Relaxed structures: P63/mmc Na3As(0001) on P63mc ZnO(11-20)

4 cells of Na3As(0001) on 3 of ZnO(11-20), with [11-20] along [0001]; the film is strained by +3.8% and −3.2% in the plane and +0.2% along its normal. The learned potential PET-MAD placed the film on the substrate, for up to three pairs of terminations. DFT then relaxed up to 6 Å on each side of the interface, with the rest of the substrate held and the rest of the film rigid, and the same atoms of each slab alone.

The interface (20 As, 60 Na, 84 O and 84 Zn atoms), relaxed in r2SCAN+rVV10:
248
Lattice="5.2019 0 0 0 16.7942 0 0 0 57.6" pbc="T T F"
O 3.242 0.98 7.063
O 0.642 4.628 7.066
O 3.242 6.578 7.063
O 0.642 10.227 7.066
O 3.242 12.176 7.063
O 0.642 15.825 7.066
Zn 5.065 0.711 7.309
Zn 2.465 4.895 7.311
Zn 5.065 6.309 7.309
Zn 2.465 10.493 7.311
Zn 5.065 11.907 7.309
Zn 2.465 16.091 7.311
Zn 2.601 1.911 8.634
Zn 0 3.692 8.633
Zn 2.601 7.509 8.634
Zn 0 9.29 8.633
Zn 2.601 13.107 8.634
Zn 0 14.888 8.633
O 0.631 1.843 8.685
O 3.232 3.761 8.684
O 0.631 7.442 8.685
O 3.232 9.359 8.684
O 0.631 13.04 8.685
O 3.232 14.957 8.684
O 3.218 0.95 10.281
Zn 5.193 0.916 10.315
O 0.618 4.651 10.282
Zn 2.592 4.683 10.317
O 3.218 6.548 10.281
Zn 5.193 6.514 10.315
O 0.618 10.249 10.282
Zn 2.592 10.281 10.317
O 3.218 12.146 10.281
Zn 5.193 12.112 10.315
O 0.618 15.847 10.282
Zn 2.592 15.879 10.317
O 0.627 1.866 11.904
Zn 2.603 1.866 11.904
Zn 0.002 3.732 11.904
O 3.228 3.732 11.904
O 0.627 7.464 11.904
Zn 2.603 7.464 11.904
Zn 0.002 9.33 11.904
O 3.228 9.33 11.904
O 0.627 13.062 11.904
Zn 2.603 13.062 11.904
Zn 0.002 14.928 11.904
O 3.228 14.928 11.904
Zn 0.002 0.933 13.52
O 3.228 0.933 13.52
O 0.627 4.665 13.52
Zn 2.603 4.665 13.52
Zn 0.002 6.531 13.52
O 3.228 6.531 13.52
O 0.627 10.263 13.52
Zn 2.603 10.263 13.52
Zn 0.002 12.129 13.52
O 3.228 12.129 13.52
O 0.627 15.861 13.52
Zn 2.603 15.861 13.52
O 0.627 1.866 15.136
Zn 2.603 1.866 15.136
Zn 0.002 3.732 15.136
O 3.228 3.732 15.136
O 0.627 7.464 15.136
Zn 2.603 7.464 15.136
Zn 0.002 9.33 15.136
O 3.228 9.33 15.136
O 0.627 13.062 15.136
Zn 2.603 13.062 15.136
Zn 0.002 14.928 15.136
O 3.228 14.928 15.136
Zn 0.002 0.933 16.752
O 3.228 0.933 16.752
O 0.627 4.665 16.752
Zn 2.603 4.665 16.752
Zn 0.002 6.531 16.752
O 3.228 6.531 16.752
O 0.627 10.263 16.752
Zn 2.603 10.263 16.752
Zn 0.002 12.129 16.752
O 3.228 12.129 16.752
O 0.627 15.861 16.752
Zn 2.603 15.861 16.752
O 0.627 1.866 18.368
Zn 2.603 1.866 18.368
Zn 0.002 3.732 18.368
O 3.228 3.732 18.368
O 0.627 7.464 18.368
Zn 2.603 7.464 18.368
Zn 0.002 9.33 18.368
O 3.228 9.33 18.368
O 0.627 13.062 18.368
Zn 2.603 13.062 18.368
Zn 0.002 14.928 18.368
O 3.228 14.928 18.368
Zn 0.002 0.933 19.984
O 3.228 0.933 19.984
O 0.627 4.665 19.984
Zn 2.603 4.665 19.984
Zn 0.002 6.531 19.984
O 3.228 6.531 19.984
O 0.627 10.263 19.984
Zn 2.603 10.263 19.984
Zn 0.002 12.129 19.984
O 3.228 12.129 19.984
O 0.627 15.861 19.984
Zn 2.603 15.861 19.984
O 0.627 1.866 21.6
Zn 2.603 1.866 21.6
Zn 0.002 3.732 21.6
O 3.228 3.732 21.6
O 0.627 7.464 21.6
Zn 2.603 7.464 21.6
Zn 0.002 9.33 21.6
O 3.228 9.33 21.6
O 0.627 13.062 21.6
Zn 2.603 13.062 21.6
Zn 0.002 14.928 21.6
O 3.228 14.928 21.6
O 3.227 0.941 23.208
Zn 5.197 0.984 23.217
O 0.632 4.66 23.234
Zn 2.613 4.702 23.232
Zn 0.01 6.527 23.222
O 0.616 10.247 23.217
Zn 2.588 10.214 23.227
O 3.199 12.095 23.211
Zn 5.171 12.089 23.177
O 0.617 15.911 23.163
Zn 2.578 15.889 23.16
O 3.23 6.571 23.265
Zn 5.141 14.853 24.638
Zn 2.583 2.006 24.704
O 3.178 14.87 24.73
O 0.616 1.952 24.803
O 0.652 7.462 24.838
Zn 5.168 9.297 24.799
O 0.559 13.012 24.813
Zn 2.532 13.003 24.807
O 3.254 3.823 24.891
O 3.198 9.319 24.855
Zn 0.04 3.855 24.969
Zn 2.64 7.414 24.982
O 0.559 15.894 26.194
Zn 2.508 15.973 26.197
O 3.148 1.009 26.33
Zn 5.093 0.96 26.319
O 0.534 10.251 26.447
Zn 5.083 12.072 26.437
Zn 0.066 6.539 26.458
Zn 2.507 10.217 26.482
O 3.105 12.14 26.51
O 0.709 4.686 26.586
Zn 2.662 4.698 26.606
O 3.263 6.54 26.655
Zn 4.939 14.844 27.531
Zn 2.241 2.219 27.582
Zn 4.968 9.126 27.827
Zn 2.376 13.368 27.843
O 0.502 13.171 27.931
O 3.124 15.115 27.854
O 3.098 9.218 28.002
O 0.673 1.344 28.054
O 3.357 3.555 28.211
O 0.538 7.434 28.151
Zn 2.492 7.364 28.463
Na 4.857 5.309 28.805
Zn 4.708 2.403 29.137
Na 2.043 16.558 29.196
Na 2.476 10.155 29.831
Na 5.061 13.068 30.014
Na 2.392 3.72 30.453
Na 0.04 7.863 30.497
As 2.654 6.534 30.853
Na 4.813 16.231 31.252
As 4.938 2.329 31.436
As 5.067 10.611 31.387
As 2.249 14.753 31.371
Na 2.428 12.019 32.029
Na 5.024 5.157 32.294
Na 2.304 0.997 32.551
Na 2.597 8.977 32.616
Na 5.013 13.531 32.854
Na 2.445 6.314 34.077
Na 5.094 10.535 34.228
Na 2.39 14.945 34.237
Na 4.946 2.32 34.251
As 2.422 0.769 35.688
Na 2.424 3.611 35.689
As 5.023 4.968 35.688
Na 5.025 7.81 35.689
As 2.422 9.167 35.688
Na 2.424 12.008 35.689
As 5.023 13.365 35.688
Na 5.025 16.207 35.689
Na 5.024 2.243 37.202
Na 2.424 6.442 37.202
Na 5.024 10.64 37.202
Na 2.424 14.839 37.202
Na 2.42 0.847 38.64
Na 5.021 5.045 38.64
Na 2.42 9.244 38.64
Na 5.021 13.442 38.64
As 5.024 2.322 40.157
Na 2.421 3.678 40.156
As 2.423 6.52 40.157
Na 5.022 7.876 40.156
As 5.024 10.719 40.157
Na 2.421 12.075 40.156
As 2.423 14.917 40.157
Na 5.022 16.273 40.156
Na 2.422 0.848 41.676
Na 5.023 5.046 41.676
Na 2.422 9.245 41.676
Na 5.023 13.443 41.676
Na 5.026 2.244 43.115
Na 2.425 6.442 43.115
Na 5.026 10.641 43.115
Na 2.425 14.839 43.115
As 2.422 0.769 44.631
Na 2.424 3.611 44.633
As 5.023 4.968 44.631
Na 5.025 7.81 44.633
As 2.422 9.167 44.631
Na 2.424 12.008 44.633
As 5.023 13.365 44.631
Na 5.025 16.207 44.633
Na 5.012 2.251 46.155
Na 2.411 6.449 46.155
Na 5.012 10.648 46.155
Na 2.411 14.847 46.155
Na 2.414 0.859 47.564
Na 5.015 5.058 47.564
Na 2.414 9.256 47.564
Na 5.015 13.455 47.564
As 5.025 2.355 49.139
Na 2.423 3.706 49.056
As 2.425 6.553 49.139
Na 5.024 7.904 49.056
As 5.025 10.752 49.139
Na 2.423 12.103 49.056
As 2.425 14.951 49.139
Na 5.024 16.301 49.056
Na 2.424 0.857 50.575
Na 5.024 5.056 50.575
Na 2.424 9.254 50.575
Na 5.024 13.453 50.575

The strained slab of P63/mmc Na3As(0001) alone (20 As and 60 Na atoms), relaxed in r2SCAN+rVV10:
80
Lattice="5.2019 0 0 0 16.7942 0 0 0 34.56" pbc="T T F"
Na 2.409 0.912 6.874
Na 5.039 5.088 6.872
Na 2.427 9.3 6.87
Na 4.997 13.499 6.867
As 5.03 2.411 8.31
As 2.417 6.607 8.312
As 5.004 10.807 8.304
As 2.416 15.005 8.313
Na 2.433 3.766 8.414
Na 5.019 7.966 8.384
Na 2.402 12.163 8.394
Na 5.023 16.365 8.4
Na 2.428 0.899 9.875
Na 5.039 5.119 9.871
Na 2.429 9.306 9.871
Na 5.011 13.505 9.869
Na 5.029 2.301 11.278
Na 2.427 6.496 11.286
Na 5.03 10.693 11.28
Na 2.422 14.887 11.284
As 2.421 0.803 12.805
Na 2.424 3.645 12.807
As 5.022 5.002 12.805
Na 5.025 7.843 12.807
As 2.421 9.2 12.805
Na 2.424 12.042 12.807
As 5.022 13.399 12.805
Na 5.025 16.241 12.807
Na 5.024 2.277 14.32
Na 2.423 6.475 14.32
Na 5.024 10.674 14.32
Na 2.423 14.873 14.32
Na 2.42 0.88 15.757
Na 5.021 5.079 15.757
Na 2.42 9.277 15.757
Na 5.021 13.476 15.757
As 5.023 2.355 17.275
Na 2.421 3.711 17.273
As 2.422 6.554 17.275
Na 5.021 7.91 17.273
As 5.023 10.752 17.275
Na 2.421 12.108 17.273
As 2.422 14.951 17.275
Na 5.021 16.307 17.273
Na 2.422 0.881 18.793
Na 5.023 5.08 18.793
Na 2.422 9.278 18.793
Na 5.023 13.477 18.793
Na 5.025 2.277 20.232
Na 2.425 6.476 20.232
Na 5.025 10.674 20.232
Na 2.425 14.873 20.232
As 2.421 0.803 21.748
As 5.022 5.002 21.748
As 2.421 9.2 21.748
As 5.022 13.399 21.748
Na 2.424 3.645 21.75
Na 5.025 7.843 21.75
Na 2.424 12.042 21.75
Na 5.025 16.241 21.75
Na 5.012 2.284 23.272
Na 2.411 6.483 23.272
Na 5.012 10.682 23.272
Na 2.411 14.88 23.272
Na 2.414 0.893 24.681
Na 5.015 5.091 24.681
Na 2.414 9.29 24.681
Na 5.015 13.488 24.681
Na 2.422 3.739 26.173
Na 5.023 7.938 26.173
Na 2.422 12.136 26.173
Na 5.023 16.335 26.173
As 5.025 2.389 26.257
As 2.424 6.587 26.257
As 5.025 10.786 26.257
As 2.424 14.984 26.257
Na 2.423 0.891 27.693
Na 5.024 5.089 27.693
Na 2.423 9.288 27.693
Na 5.024 13.486 27.693
